Relaxed point defects in MgZn3S4 (P-43m)

Each is one defect in a periodic cell, named by the atoms that it adds and removes. Nearby atoms may have rearranged, and its site needn't be the most stable one. Unless it was free, the lattice is the bulk crystal's, which may come from another functional.

Si in place of one S atom (Mg6S23SiZn18, charge +2), loosely relaxed in r2SCAN:
48
Lattice="-5.4582 -5.4582 5.4582 -5.4582 5.4582 5.4582 -5.4582 0 -10.9164" pbc="T T T"
S -6.841 1.359 -6.912
S -9.47 -1.522 -6.765
Zn -7.953 -2.946 -5.591
Zn -8.02 2.7 -5.452
Mg -10.835 -0.029 -5.442
Mg -5.53 -0.009 -5.376
S -9.399 1.447 -4.159
S -6.905 -1.465 -4.082
Zn -10.745 2.853 -2.917
Zn -8.153 0.011 -2.797
Zn -13.548 0.191 -2.821
Zn -5.533 -2.75 -2.721
Zn -2.889 0.062 -2.713
Zn -5.481 2.77 -2.627
Zn -11.2 -2.414 -2.467
S -12.016 1.443 -1.687
S -9.448 -1.426 -1.466
S -6.969 -4.077 -1.391
S -4.131 -1.4 -1.392
S -6.907 1.438 -1.393
S -9.616 3.966 -1.217
S -14.682 -0.907 -0.984
Mg -0.426 -0.157 -0.208
Mg -10.72 0.134 -0.136
Mg -5.507 0.007 -0.006
Zn -8.19 -2.724 0.058
Zn -8.193 2.711 0.099
Si -13.955 0.36 0.768
S -12.237 -1.184 1.234
S -9.632 -3.977 1.406
S -6.884 -1.368 1.432
S -1.492 -1.405 1.427
S -9.501 1.405 1.487
S -4.109 1.403 1.463
S -6.914 4.123 1.478
Zn -5.808 2.456 2.522
Zn -5.475 -2.683 2.755
Zn -2.828 -0.058 2.79
Zn -8.227 -0.029 2.787
Zn -14.043 0.052 3.043
S -6.987 -3.964 4.033
S -9.591 -1.357 4.12
S -6.891 1.367 4.165
Zn -8.297 -2.703 5.492
Mg -11.004 0.034 5.479
Zn -8.295 2.731 5.477
S -6.905 -1.38 6.823
S -9.598 1.416 6.873

Si in place of one S atom (Mg6S23SiZn18, charge +4), relaxed in r2SCAN:
48
Lattice="-5.4582 -5.4582 5.4582 -5.4582 5.4582 5.4582 -5.4582 0 -10.9164" pbc="T T T"
S -6.722 -1.222 -9.388
Si -5.352 0.291 -8.396
S -6.787 1.266 -6.94
Zn -7.868 -2.414 -5.804
Zn -8.337 2.927 -5.269
Mg -5.442 0.031 -5.241
S -9.472 1.367 -4.099
S -6.881 -1.446 -4.037
Zn -2.695 0.047 -2.751
Zn -10.888 2.556 -2.786
Zn -8.174 0.005 -2.721
Zn -11.048 -2.489 -2.644
S -9.675 4.335 -1.636
S -4.036 -1.345 -1.457
S -6.86 1.45 -1.456
S -6.775 -4.008 -1.373
S -14.879 -1.384 -1.435
S -9.471 -1.438 -1.44
S -12.261 1.368 -1.406
Mg -5.457 0.014 -0.066
Zn -8.152 -2.722 0.013
Mg -10.798 0.014 -0.024
Zn -7.848 2.491 0.294
S -12.2 -1.418 1.349
S -6.837 -1.358 1.341
S -4.085 1.458 1.316
S -9.46 -4.01 1.412
S -9.48 1.413 1.401
S -6.791 4.14 1.404
Zn -5.482 -2.696 2.632
Zn -8.134 -0.014 2.712
Zn -3.002 0.042 2.681
Zn -10.852 2.734 2.707
Zn -5.414 2.771 2.694
Zn -10.801 -2.718 2.773
Zn -13.159 -0.236 2.985
S -6.844 -3.982 4
S -4.102 -1.41 4.042
S -6.787 1.43 4.008
S -9.48 -1.337 4.053
Zn -8.367 2.546 5.172
Zn -8.193 -2.709 5.393
Mg -5.466 0.016 5.433
Mg -10.815 0.051 5.488
S -6.86 -1.391 6.8
S -9.431 1.479 6.866
Zn -8.134 0.034 8.12
Mg -10.987 -0.038 10.648

Si in place of one S atom (Mg6S23SiZn18, charge +3, atomic moments summing to 0.5 μB), relaxed in r2SCAN:
48
Lattice="-5.4582 -5.4582 5.4582 -5.4582 5.4582 5.4582 -5.4582 0 -10.9164" pbc="T T T"
S -6.568 -0.998 -9.295
Si -4.879 0.299 -8.579
S -7.033 1.426 -6.655
Zn -7.907 -2.408 -5.797
Mg -10.911 -0.007 -5.429
Mg -5.551 0.116 -5.276
Zn -8.292 2.831 -5.338
S -12.235 -1.484 -4.062
S -6.91 -1.436 -4.031
S -9.555 1.424 -4.022
Zn -2.698 0.052 -2.769
Zn -8.25 -0.007 -2.717
Zn -10.893 2.663 -2.693
Zn -11.06 -2.797 -2.561
S -4.033 -1.356 -1.471
S -6.861 1.413 -1.458
S -9.634 4.362 -1.501
S -6.792 -3.994 -1.387
S -9.534 -1.468 -1.445
S -12.3 1.385 -1.411
Mg -5.445 0.004 -0.06
Zn -8.192 -2.705 -0.005
Mg -10.848 -0.012 -0.041
Zn -7.891 2.511 0.233
S -6.839 -1.372 1.327
S -4.062 1.428 1.314
S -9.476 -4.02 1.41
S -12.211 -1.431 1.367
S -9.497 1.4 1.374
S -6.805 4.115 1.397
Zn -5.45 -2.687 2.618
Zn -8.143 -0.027 2.693
Zn -10.872 2.739 2.678
Zn -5.4 2.744 2.667
Zn -10.818 -2.719 2.77
Zn -13.218 -0.131 2.846
Zn -2.873 0.184 2.805
S -6.846 -3.963 3.978
S -4.096 -1.373 4.007
S -6.774 1.39 4.003
S -9.478 -1.345 4.062
Zn -8.4 2.48 5.11
Mg -5.549 5.36 5.072
Zn -8.17 -2.692 5.433
Mg -10.853 0.037 5.468
S -9.419 1.446 6.845
Zn -8.095 -0.028 8.089
S -9.429 -1.402 9.43

Si in place of one S atom (Mg12S47SiZn36, charge -2), relaxed in r2SCAN:
96
Lattice="5.4582 10.9164 5.4582 5.4582 5.4582 -10.9164 -5.4582 10.9164 -5.4582" pbc="T T T"
Zn 2.665 16.445 -13.708
Zn 0.019 13.697 -13.637
S 1.432 14.935 -12.272
Mg 0.028 16.416 -10.993
Zn 2.732 19.138 -10.961
Zn 2.761 8.203 -10.897
Mg 0.006 10.931 -10.932
Zn 2.739 13.615 -10.915
Zn -2.718 13.665 -10.905
S -1.368 15.021 -9.565
S 3.997 9.576 -9.492
S 1.39 12.321 -9.53
S 4.069 14.972 -9.521
S 1.4 17.8 -9.538
S 4.06 20.47 -9.516
Zn 5.507 8.151 -8.251
Zn 2.764 5.488 -8.171
Zn 0.014 8.206 -8.179
Zn -2.709 10.946 -8.154
Zn 2.682 10.932 -8.18
Zn 5.452 13.63 -8.188
Zn 0.003 13.668 -8.236
Zn 2.727 16.392 -8.222
Zn 5.454 19.132 -8.201
Zn 2.723 21.86 -8.192
S -1.352 12.363 -6.914
S 1.405 15 -6.888
S 6.849 14.974 -6.866
S 4.065 17.782 -6.872
S 6.858 20.443 -6.863
S 1.394 20.451 -6.863
S 4.057 23.245 -6.858
S 4.004 6.904 -6.814
S 1.352 9.563 -6.827
S 6.851 9.604 -6.795
S 4.034 12.33 -6.848
Mg -0.013 5.473 -5.454
Zn 2.683 8.21 -5.459
Zn 2.703 13.667 -5.466
Mg 0.022 16.403 -5.49
Mg 5.464 16.385 -5.465
Zn 2.761 19.14 -5.47
Zn -2.718 8.239 -5.441
Mg 5.427 10.946 -5.437
Mg -0.076 10.958 -5.431
Zn -2.79 13.609 -5.41
Zn 8.162 13.63 -5.444
S 1.388 6.864 -4.07
S 4.029 9.542 -4.055
Si -4.103 12.298 -4.105
S 1.38 12.341 -4.06
S 9.465 14.941 -4.053
S 4.055 14.993 -4.065
S -1.335 15.06 -4.067
S 1.429 17.788 -4.105
S 6.854 17.778 -4.059
S 4.08 20.455 -4.065
S -1.355 9.478 -4.026
S 6.813 12.33 -4.031
Zn 2.738 5.475 -2.777
Zn 5.451 8.208 -2.757
Zn 0.014 19.089 -2.758
Zn 0.022 2.745 -2.699
Zn -2.722 5.478 -2.724
Zn 0.002 8.156 -2.72
Zn 2.696 10.934 -2.732
Zn -0.042 13.678 -2.726
Zn 5.447 13.682 -2.699
Zn -2.723 16.35 -2.725
Zn 2.726 16.402 -2.736
S 1.427 4.118 -1.463
S 1.407 20.398 -1.455
S -1.37 6.823 -1.37
S 4.071 6.873 -1.424
S 1.396 9.514 -1.39
S 4.045 12.325 -1.393
S 1.402 15.012 -1.399
S 6.853 14.996 -1.381
S -1.399 17.795 -1.401
S 4.061 17.787 -1.403
S -1.344 12.344 -1.345
Mg 0.026 5.395 0.025
Zn 2.728 8.172 -0.008
Mg 0.005 10.919 0.005
Mg 5.453 10.928 0.005
Zn 2.717 13.675 -0.004
Mg 0.002 16.408 0.001
S 1.399 6.856 1.399
S 4.051 9.517 1.388
S 1.385 12.337 1.383
S 6.861 12.32 1.394
S 4.056 14.986 1.398
S 1.403 17.793 1.401
Zn 2.71 10.939 2.709
S 4.019 12.324 4.016
Mg 5.417 10.871 5.413

Si in place of one S atom (Mg12S47SiZn36), relaxed in r2SCAN:
96
Lattice="5.4582 10.9164 5.4582 5.4582 5.4582 -10.9164 -5.4582 10.9164 -5.4582" pbc="T T T"
Zn 0.061 13.702 -13.675
S 1.478 15.015 -12.363
S 4.132 17.727 -12.11
Zn 2.768 13.649 -10.977
Mg 0.047 16.418 -11.01
Zn 2.767 8.232 -10.925
Mg 5.456 21.834 -10.91
Mg 5.52 16.302 -10.797
Zn 2.738 19.107 -10.831
S 1.421 12.32 -9.607
S -1.358 15.02 -9.612
S 4.048 9.582 -9.52
S 6.861 12.282 -9.498
S 4.042 14.932 -9.474
S 1.376 17.747 -9.49
S 4.084 20.449 -9.476
Zn 0.055 13.681 -8.32
Zn 2.803 5.515 -8.239
Zn 5.546 8.312 -8.21
Zn 2.707 10.954 -8.214
Zn 5.458 13.616 -8.16
Zn 2.688 16.342 -8.165
Zn 5.468 19.088 -8.178
Zn 2.732 21.862 -8.194
Zn 8.098 10.88 -8.079
S -1.312 12.234 -7.107
S 4.108 6.933 -6.915
S 1.373 9.551 -6.9
S 6.885 14.98 -6.861
S 4.05 17.733 -6.877
S 1.383 20.436 -6.886
S 6.88 20.439 -6.886
S 4.097 23.274 -6.902
S 4.033 12.315 -6.826
S 1.32 14.954 -6.823
S 6.822 9.596 -6.649
Zn -3.051 13.311 -6.115
Zn -2.692 8.207 -5.478
Zn 2.748 8.239 -5.535
Mg -0.04 10.927 -5.489
Mg -5.225 11.117 -5.511
Zn 8.277 13.731 -5.452
Mg 5.468 16.367 -5.469
Zn 2.641 19.008 -5.519
Mg 5.452 21.825 -5.511
Zn 2.688 13.639 -5.442
Mg -0.231 16.156 -5.395
Mg 5.42 11.007 -5.334
S 1.416 6.901 -4.155
S 4.042 20.346 -4.185
S -1.347 9.489 -4.069
S 1.344 12.309 -4.051
S 4.039 14.988 -4.079
S 9.684 15.12 -4.13
S 1.268 17.664 -4.119
S 6.883 17.785 -4.108
S 4.031 9.517 -4.03
S 6.91 12.412 -4.043
Si -3.544 12.829 -3.893
S -1.808 14.568 -3.947
Zn 2.767 5.524 -2.871
Zn 2.734 21.751 -2.895
Zn 0.035 8.163 -2.756
Zn 2.697 16.383 -2.76
Zn 5.471 19.108 -2.783
Zn 5.434 8.163 -2.718
Zn 2.687 10.91 -2.716
Zn -2.611 10.994 -2.749
Zn 5.467 13.707 -2.731
Zn -0.001 19.089 -2.741
Zn -0.051 13.546 -2.625
S 1.35 4.163 -1.626
S 4.048 17.786 -1.464
S -1.362 6.839 -1.43
S 4.045 6.797 -1.377
S 1.397 9.487 -1.374
S 4.052 12.334 -1.437
S 1.354 14.981 -1.435
S 6.904 15.036 -1.449
S -1.393 17.763 -1.408
S 1.431 20.444 -1.447
Zn 8.209 13.671 -0.056
Mg 5.47 16.41 -0.068
Mg 0.027 5.435 -0.022
Zn 2.73 8.157 0.009
Mg 5.43 10.914 -0.042
Zn 2.7 13.647 -0.046
S 6.853 12.323 1.316
S 4.025 15.019 1.296
S 4.064 9.514 1.39
S 1.448 12.32 1.429
S 1.414 17.792 1.358
Zn 5.406 13.682 2.588
Zn 2.734 16.393 2.694
Zn 2.777 10.93 2.757
S 4.122 12.367 4.045

Si in place of one S atom (Mg12S47SiZn36, charge -1, atomic moments summing to 0.4 μB), relaxed in r2SCAN:
96
Lattice="5.4582 10.9164 5.4582 5.4582 5.4582 -10.9164 -5.4582 10.9164 -5.4582" pbc="T T T"
Zn 2.682 16.314 -13.69
Zn 0.019 13.658 -13.617
S 1.422 14.914 -12.257
Mg 0.016 16.399 -10.975
Zn 2.727 19.117 -10.959
Zn 2.727 8.228 -10.908
Mg 0.003 10.931 -10.914
Zn 2.76 13.616 -10.896
S -1.375 15.004 -9.553
S 3.984 9.584 -9.497
S 1.401 12.322 -9.523
S 4.075 14.98 -9.508
S 1.395 17.789 -9.539
S 4.051 20.453 -9.528
Zn 2.73 5.482 -8.166
Zn 5.379 8.144 -8.239
Zn 0 8.204 -8.184
Zn -2.708 10.942 -8.182
Zn 2.693 10.949 -8.155
Zn 5.468 13.641 -8.181
Zn 0.023 13.678 -8.226
Zn 2.726 16.394 -8.21
Zn 5.446 19.124 -8.205
Zn 2.723 21.844 -8.194
S -1.341 12.343 -6.929
S 1.404 15.003 -6.868
S 4.064 17.781 -6.866
S 9.513 17.806 -6.86
S 1.39 20.448 -6.861
S 6.841 20.449 -6.869
S 4.052 23.232 -6.854
S 3.985 6.885 -6.8
S 1.364 9.546 -6.833
S 6.831 9.544 -6.842
S 4.055 12.334 -6.84
S 6.865 14.984 -6.849
Zn 2.731 2.745 -5.457
Mg 0.001 5.472 -5.454
Mg 5.458 10.931 -5.452
Zn -2.779 13.604 -5.537
Zn 2.708 13.66 -5.459
Mg 0.006 16.39 -5.458
Mg 5.462 16.387 -5.459
Mg 10.9 16.375 -5.47
Zn 2.731 19.117 -5.472
Zn -2.703 8.2 -5.438
Zn 2.687 8.218 -5.434
Mg -0.058 10.941 -5.441
Zn 8.198 13.65 -5.445
S 1.393 6.862 -4.056
S 4.047 9.544 -4.055
S 1.378 12.331 -4.062
S 6.847 12.334 -4.051
S -1.382 15.003 -4.085
S 4.055 14.99 -4.067
S 1.406 17.793 -4.067
S 6.854 17.786 -4.061
S 4.061 20.439 -4.074
S -1.342 9.458 -4.036
Si -3.973 12.409 -3.975
S 9.516 14.981 -4.037
Zn 2.761 5.489 -2.765
Zn 5.456 8.202 -2.751
Zn 0.009 2.769 -2.728
Zn -2.728 5.472 -2.727
Zn 0.018 8.158 -2.7
Zn 2.705 10.934 -2.732
Zn -0.042 13.659 -2.73
Zn 5.442 13.658 -2.726
Zn -2.723 16.343 -2.723
Zn 2.722 16.386 -2.734
Zn 0.013 19.111 -2.716
S 1.418 4.127 -1.473
S -1.376 6.823 -1.376
S 4.076 6.877 -1.403
S 1.407 9.52 -1.384
S -1.378 12.305 -1.378
S 4.05 12.321 -1.393
S 1.389 14.995 -1.406
S 6.841 14.98 -1.396
S -1.395 17.781 -1.395
S 4.061 17.774 -1.405
S 1.42 20.441 -1.397
Mg 0.021 5.408 0.023
Zn 2.733 8.181 0.01
Mg 0.005 10.927 0.005
Mg 5.457 10.929 0.005
Zn 2.711 13.665 -0.011
Mg 0.002 16.387 0.002
S 1.405 6.85 1.407
S 4.066 9.525 1.407
S 1.402 12.328 1.403
S 6.855 12.327 1.398
S 4.048 14.99 1.385
S 1.399 17.783 1.4
Zn 2.734 10.937 2.734

Si in place of one S atom (Mg12S47SiZn36, charge +1, atomic moments summing to 0.5 μB), relaxed in r2SCAN:
96
Lattice="5.4582 10.9164 5.4582 5.4582 5.4582 -10.9164 -5.4582 10.9164 -5.4582" pbc="T T T"
Si 1.546 18.368 -14.37
S 1.537 20.034 -12.719
S 4.02 12.305 -12.291
S 1.387 15.016 -12.342
S 4.053 23.213 -12.306
Mg 5.425 10.905 -10.897
Zn 2.696 13.662 -10.922
Mg -0.042 16.377 -10.939
Zn 2.837 18.993 -10.942
Mg 5.346 5.536 -10.803
S 3.821 9.624 -9.589
S 1.406 17.757 -9.574
S 4.025 20.431 -9.566
S 1.312 12.373 -9.535
S 4.08 14.947 -9.534
S -1.454 14.992 -9.529
S 6.886 17.772 -9.481
S 6.822 23.235 -9.509
Zn 4.751 7.867 -8.517
Zn -2.777 10.929 -8.153
Zn 2.589 10.994 -8.163
Zn 5.468 13.619 -8.195
Zn -0.058 13.69 -8.185
Zn 2.748 16.363 -8.231
Zn 8.205 16.374 -8.154
Zn 0.017 19.09 -8.223
Zn 5.411 19.092 -8.226
Zn 2.701 21.833 -8.219
Zn 8.155 21.835 -8.183
Zn 5.434 24.56 -8.177
S 4.083 12.256 -6.888
S 1.429 14.963 -6.896
S 6.848 14.965 -6.86
S 4.027 17.779 -6.875
S 1.386 20.432 -6.879
S 6.752 20.466 -6.902
S 4.004 23.242 -6.877
S 3.817 6.767 -6.777
S 1.332 9.536 -6.841
S -1.427 12.334 -6.829
S 9.489 17.819 -6.807
Mg 5.493 10.719 -5.664
Zn 2.754 13.625 -5.497
Zn 8.158 13.623 -5.463
Mg 5.417 16.362 -5.493
Mg 0.131 16.451 -5.512
Zn 2.723 19.132 -5.464
Zn 8.028 19.128 -5.518
Mg 5.393 21.857 -5.457
Zn -2.766 8.196 -5.428
Zn 2.598 8.201 -5.397
Mg -0.036 10.931 -5.435
Zn -2.584 13.754 -5.416
S 6.804 12.197 -4.188
S 4.09 9.477 -4.136
S 1.444 12.284 -4.096
S -1.19 15.037 -4.079
S 4.045 14.961 -4.084
S 6.781 17.763 -4.07
S 1.318 6.826 -4.024
S -1.424 9.534 -4.036
S 9.456 14.971 -4.025
S 1.42 17.834 -4.011
S 4.021 20.464 -4.034
Zn 2.762 10.879 -2.77
Zn 5.403 13.537 -2.818
Zn -2.61 16.374 -2.829
Zn -0.006 2.74 -2.702
Zn 2.693 5.462 -2.711
Zn -0.049 8.176 -2.697
Zn 0.125 13.631 -2.732
Zn 8.016 16.287 -2.719
Zn 2.744 16.378 -2.731
Zn -0.007 19.146 -2.675
Zn 5.412 19.115 -2.721
Zn -2.598 10.953 -2.634
S 4.086 6.842 -1.421
S 1.44 9.468 -1.43
S 4.043 12.268 -1.408
S 6.734 14.876 -1.42
S 1.448 14.98 -1.378
S 4.03 17.795 -1.374
S 1.4 4.043 -1.337
S -1.19 12.274 -1.34
S 1.341 20.528 -1.276
Zn 2.757 8.158 -0.007
Mg 5.452 10.898 0.002
Zn 2.748 13.621 0.01
Zn 8.136 13.64 0.003
Mg 5.41 16.348 -0.008
Mg 0.011 16.359 -0.007
Mg 0.129 10.832 0.058
S 1.416 6.821 1.394
S 4.055 9.512 1.417
S 6.821 12.311 1.42
S 4.043 14.969 1.432
